Relaxed structures from a DFT study of Co at the coincidence interface of Cu(111) with Ti(0001)

They can include metastable forms and reference structures, such as a clean host or a free molecule. Learned potentials proposed many of the starting structures, and made any amorphous part.

A slab (CoCu84Ti36, net moment 5.8 μB), relaxed in r2SCAN with the first 21 atoms held:
121
Lattice="7.5846 4.379 0 -7.5846 4.379 0 0 0 34.55" pbc="T T F"
Ti -0.796 1.485 13.37
Ti -3.325 2.944 13.371
Ti 1.732 2.944 13.371
Ti -5.853 4.404 13.387
Ti -0.796 4.404 13.387
Ti 4.26 4.404 13.387
Ti -3.324 5.863 13.37
Ti 1.732 5.863 13.37
Ti -0.796 7.323 13.371
Cu -2.06 2.221 15.617
Cu 0.474 2.211 15.617
Cu 2.997 2.221 15.617
Cu -3.33 4.401 15.617
Cu 1.726 4.401 15.617
Cu 6.783 4.401 15.617
Cu -2.054 6.59 15.617
Cu 0.468 6.6 15.617
Cu 3.002 6.59 15.617
Cu -5.853 4.404 15.825
Cu -0.796 4.404 15.825
Cu 4.26 4.404 15.825
Co 1.235 0.944 4.923
Ti 0.107 2.843 6.371
Ti -5.094 3.098 6.355
Ti -2.511 1.486 6.51
Ti -2.451 4.384 6.497
Ti 2.584 4.419 6.492
Ti 0.051 5.827 6.513
Ti -2.466 7.299 6.452
Ti -7.552 4.386 6.609
Ti -4.98 5.869 6.644
Ti -0.804 1.541 8.725
Ti -3.401 2.953 8.655
Ti 1.681 2.993 8.731
Ti -0.768 4.342 8.669
Ti 4.286 4.341 8.673
Ti -3.247 5.866 8.736
Ti 1.78 5.924 8.651
Ti -0.832 7.278 8.73
Ti -5.847 4.373 8.802
Ti -2.5 1.473 11.145
Ti 0.044 2.948 11.14
Ti -5.02 2.962 11.141
Ti -7.529 4.404 11.148
Ti -2.459 4.392 11.139
Ti 2.593 4.412 11.148
Ti 0.045 5.84 11.136
Ti -5.013 5.855 11.143
Ti 5.096 2.96 11.153
Cu -0.792 1.486 17.744
Cu -3.32 5.865 17.744
Cu 1.736 5.865 17.744
Cu 1.736 1.506 17.785
Cu -4.569 3.666 17.784
Cu -2.073 3.667 17.786
Cu 0.487 3.666 17.785
Cu 2.983 3.666 17.786
Cu 5.544 3.666 17.784
Cu -0.792 5.884 17.785
Cu 4.264 5.885 17.784
Cu 0.455 8.045 17.786
Cu 0.47 0.758 19.836
Cu -0.792 2.943 19.836
Cu 4.264 2.943 19.836
Cu -4.583 5.137 19.836
Cu -2.058 5.137 19.836
Cu 0.474 5.137 19.836
Cu 2.998 5.137 19.836
Cu 5.53 5.137 19.836
Cu 1.736 7.322 19.836
Cu -3.321 2.947 19.853
Cu 1.736 2.946 19.854
Cu -0.793 7.326 19.854
Cu -2.056 2.215 21.907
Cu 0.47 2.216 21.907
Cu 3.001 2.215 21.907
Cu -5.849 4.405 21.902
Cu -3.321 4.407 21.907
Cu -0.793 4.405 21.902
Cu 1.735 4.407 21.907
Cu 4.264 4.405 21.902
Cu 6.792 4.407 21.907
Cu -2.058 6.594 21.907
Cu 0.472 6.594 21.907
Cu 2.998 6.594 21.907
Cu -0.79 1.488 23.973
Cu 1.738 1.488 23.971
Cu -4.583 3.678 23.971
Cu -2.054 3.677 23.971
Cu 0.474 3.678 23.971
Cu 3.002 3.677 23.971
Cu 5.53 3.678 23.971
Cu -3.318 5.867 23.973
Cu -0.79 5.867 23.971
Cu 1.738 5.867 23.973
Cu 4.266 5.867 23.971
Cu 0.474 8.056 23.971
Cu 0.477 0.76 26.031
Cu -3.315 2.949 26.031
Cu -0.787 2.949 26.031
Cu 1.741 2.949 26.031
Cu 4.269 2.949 26.031
Cu -4.579 5.139 26.031
Cu -2.051 5.139 26.031
Cu 0.477 5.139 26.031
Cu 3.005 5.139 26.031
Cu 5.533 5.139 26.031
Cu -0.787 7.328 26.031
Cu 1.741 7.328 26.031
Cu -2.051 2.219 28.073
Cu 0.477 2.219 28.073
Cu 3.005 2.219 28.073
Cu -5.844 4.409 28.073
Cu -3.315 4.409 28.073
Cu -0.787 4.409 28.073
Cu 1.741 4.409 28.073
Cu 4.269 4.409 28.073
Cu 6.797 4.409 28.073
Cu -2.051 6.598 28.073
Cu 0.477 6.598 28.073
Cu 3.005 6.598 28.073

A slab (CoCu83Ti36, net moment 11.7 μB), relaxed in r2SCAN with the first 21 atoms held:
120
Lattice="7.5846 4.379 0 -7.5846 4.379 0 0 0 34.55" pbc="T T F"
Ti -0.796 1.485 13.37
Ti -3.325 2.944 13.371
Ti 1.732 2.944 13.371
Ti -5.853 4.404 13.387
Ti -0.796 4.404 13.387
Ti 4.26 4.404 13.387
Ti -3.324 5.863 13.37
Ti 1.732 5.863 13.37
Ti -0.796 7.323 13.371
Cu -2.06 2.221 15.617
Cu 0.474 2.211 15.617
Cu 2.997 2.221 15.617
Cu -3.33 4.401 15.617
Cu 1.726 4.401 15.617
Cu 6.783 4.401 15.617
Cu -2.054 6.59 15.617
Cu 0.468 6.6 15.617
Cu 3.002 6.59 15.617
Cu -5.853 4.404 15.825
Cu -0.796 4.404 15.825
Cu 4.26 4.404 15.825
Ti -2.479 1.486 6.496
Ti -5.008 2.94 6.492
Ti 0.049 2.94 6.492
Ti -7.541 4.403 6.497
Ti -2.484 4.403 6.497
Ti 2.572 4.403 6.497
Ti -5.007 5.865 6.496
Ti 0.049 5.865 6.496
Ti -2.479 7.319 6.492
Ti -0.795 1.486 8.697
Ti -3.326 2.943 8.697
Ti 1.73 2.943 8.696
Ti -5.851 4.401 8.691
Ti -0.794 4.402 8.691
Ti 4.263 4.401 8.691
Ti -3.323 5.865 8.697
Ti 1.733 5.865 8.697
Ti -0.798 7.322 8.697
Ti -2.491 1.468 11.146
Ti -5.018 2.959 11.146
Ti 0.039 2.959 11.145
Ti 5.095 2.959 11.146
Ti -7.519 4.402 11.146
Ti -2.463 4.401 11.146
Ti 2.594 4.402 11.146
Ti -5.019 5.847 11.146
Ti 0.038 5.847 11.146
Cu -0.792 1.487 17.743
Cu -3.32 5.866 17.743
Cu 1.736 5.866 17.743
Cu 1.736 1.506 17.784
Cu -4.569 3.667 17.784
Cu -2.073 3.667 17.786
Cu 0.488 3.667 17.785
Cu 2.983 3.667 17.786
Cu 5.544 3.667 17.784
Cu -0.792 5.885 17.784
Cu 4.264 5.885 17.784
Cu 0.455 8.046 17.786
Cu 0.47 0.759 19.836
Cu -0.792 2.944 19.835
Cu 4.264 2.944 19.836
Cu -4.583 5.138 19.835
Cu -2.058 5.138 19.836
Cu 0.474 5.138 19.835
Cu 2.998 5.138 19.835
Cu 5.53 5.138 19.836
Cu 1.736 7.323 19.836
Cu -3.321 2.948 19.854
Cu 1.736 2.948 19.853
Cu -0.793 7.326 19.853
Cu -2.056 2.217 21.905
Cu 0.471 2.217 21.905
Cu 3.001 2.217 21.907
Cu -5.849 4.408 21.903
Cu -3.321 4.41 21.906
Cu -0.792 4.407 21.901
Cu 1.736 4.409 21.906
Cu 4.264 4.408 21.903
Cu 6.792 4.409 21.906
Cu -2.057 6.596 21.907
Cu 0.473 6.596 21.907
Cu 2.999 6.596 21.907
Cu -0.79 1.491 23.973
Cu 1.736 1.491 23.972
Cu -4.583 3.681 23.97
Cu -2.054 3.679 23.971
Cu 0.474 3.68 23.972
Cu 3.004 3.681 23.97
Cu 5.531 3.678 23.97
Cu -3.319 5.87 23.972
Cu -0.79 5.866 23.973
Cu 1.74 5.87 23.972
Cu 4.269 5.87 23.973
Cu 0.474 8.058 23.97
Cu 0.478 0.76 26.032
Cu -3.318 2.952 26.032
Co -0.786 2.953 26.048
Cu 1.744 2.953 26.032
Cu 4.27 2.952 26.03
Cu -4.58 5.142 26.029
Cu -2.053 5.144 26.032
Cu 0.479 5.144 26.033
Cu 3.007 5.142 26.03
Cu 5.533 5.139 26.032
Cu -0.787 7.33 26.029
Cu 1.741 7.331 26.03
Cu -2.056 2.22 28.08
Cu 0.481 2.22 28.08
Cu 3.008 2.22 28.075
Cu -5.841 4.41 28.075
Cu -3.317 4.412 28.071
Cu -0.787 4.416 28.08
Cu 1.742 4.412 28.071
Cu 4.266 4.41 28.075
Cu 6.797 4.41 28.071
Cu -2.051 6.604 28.075
Cu 0.477 6.605 28.075
Cu 3.002 6.599 28.075

A slab (CoCu83Ti36, net moment 11.8 μB), relaxed in r2SCAN with the first 21 atoms held:
120
Lattice="7.5846 4.379 0 -7.5846 4.379 0 0 0 34.55" pbc="T T F"
Ti -0.796 1.485 13.37
Ti -3.325 2.944 13.371
Ti 1.732 2.944 13.371
Ti -5.853 4.404 13.387
Ti -0.796 4.404 13.387
Ti 4.26 4.404 13.387
Ti -3.324 5.863 13.37
Ti 1.732 5.863 13.37
Ti -0.796 7.323 13.371
Cu -2.06 2.221 15.617
Cu 0.474 2.211 15.617
Cu 2.997 2.221 15.617
Cu -3.33 4.401 15.617
Cu 1.726 4.401 15.617
Cu 6.783 4.401 15.617
Cu -2.054 6.59 15.617
Cu 0.468 6.6 15.617
Cu 3.002 6.59 15.617
Cu -5.853 4.404 15.825
Cu -0.796 4.404 15.825
Cu 4.26 4.404 15.825
Ti -2.48 1.487 6.496
Ti -5.008 2.94 6.492
Ti 0.049 2.94 6.492
Ti -7.541 4.403 6.497
Ti -2.485 4.403 6.497
Ti 2.572 4.403 6.497
Ti -5.008 5.866 6.496
Ti 0.048 5.866 6.496
Ti -2.48 7.319 6.492
Ti -0.795 1.486 8.697
Ti -3.326 2.943 8.697
Ti 1.73 2.943 8.697
Ti -5.851 4.401 8.691
Ti -0.794 4.401 8.691
Ti 4.262 4.401 8.691
Ti -3.323 5.865 8.697
Ti 1.733 5.865 8.697
Ti -0.798 7.322 8.697
Ti -2.491 1.468 11.146
Ti -5.018 2.959 11.146
Ti 0.039 2.959 11.146
Ti 5.095 2.959 11.146
Ti -7.519 4.402 11.146
Ti -2.463 4.402 11.146
Ti 2.594 4.402 11.146
Ti -5.019 5.847 11.146
Ti 0.038 5.847 11.146
Cu -0.792 1.486 17.743
Cu -3.32 5.866 17.744
Cu 1.736 5.866 17.743
Cu 1.736 1.505 17.784
Cu -4.569 3.666 17.784
Cu -2.073 3.667 17.786
Cu 0.488 3.666 17.785
Cu 2.983 3.667 17.786
Cu 5.544 3.666 17.784
Cu -0.793 5.885 17.785
Cu 4.264 5.885 17.785
Cu 0.455 8.046 17.786
Cu 0.47 0.758 19.835
Cu -0.792 2.943 19.835
Cu 4.265 2.944 19.836
Cu -4.582 5.138 19.836
Cu -2.058 5.137 19.836
Cu 0.474 5.138 19.836
Cu 2.998 5.138 19.836
Cu 5.53 5.137 19.836
Cu 1.736 7.322 19.835
Cu -3.321 2.947 19.853
Cu 1.736 2.946 19.853
Cu -0.792 7.326 19.854
Cu -2.057 2.217 21.906
Cu 0.47 2.215 21.906
Cu 3.001 2.216 21.908
Cu -5.849 4.406 21.901
Cu -3.321 4.408 21.908
Cu -0.793 4.405 21.903
Cu 1.736 4.406 21.906
Cu 4.263 4.406 21.903
Cu 6.792 4.407 21.907
Cu -2.058 6.595 21.907
Cu 0.473 6.595 21.907
Cu 2.998 6.595 21.907
Cu -0.794 1.491 23.969
Cu 1.738 1.489 23.97
Cu -4.582 3.677 23.97
Cu -2.055 3.68 23.973
Cu 0.475 3.675 23.973
Cu 3.004 3.676 23.973
Cu 5.531 3.679 23.971
Cu -3.317 5.868 23.974
Cu -0.788 5.867 23.971
Cu 1.739 5.862 23.97
Cu 4.264 5.869 23.972
Cu 0.476 8.058 23.97
Cu 0.468 0.764 26.024
Cu 1.745 2.946 26.037
Cu -3.316 2.954 26.036
Cu -0.788 2.95 26.032
Cu 4.274 2.95 26.033
Cu -4.58 5.138 26.029
Cu -2.047 5.142 26.033
Cu 0.478 5.133 26.032
Cu 3.006 5.137 26.033
Cu 5.529 5.142 26.031
Cu -0.783 7.331 26.029
Cu 1.74 7.317 26.024
Co -5.842 4.409 28.04
Cu -2.048 2.219 28.078
Cu 0.481 2.213 28.08
Cu 3.02 2.226 28.083
Cu -3.299 4.415 28.083
Cu -0.782 4.404 28.075
Cu 1.743 4.41 28.079
Cu 4.268 4.414 28.075
Cu 6.786 4.403 28.078
Cu -2.048 6.599 28.076
Cu 0.468 6.592 28.078
Cu 3.004 6.605 28.08
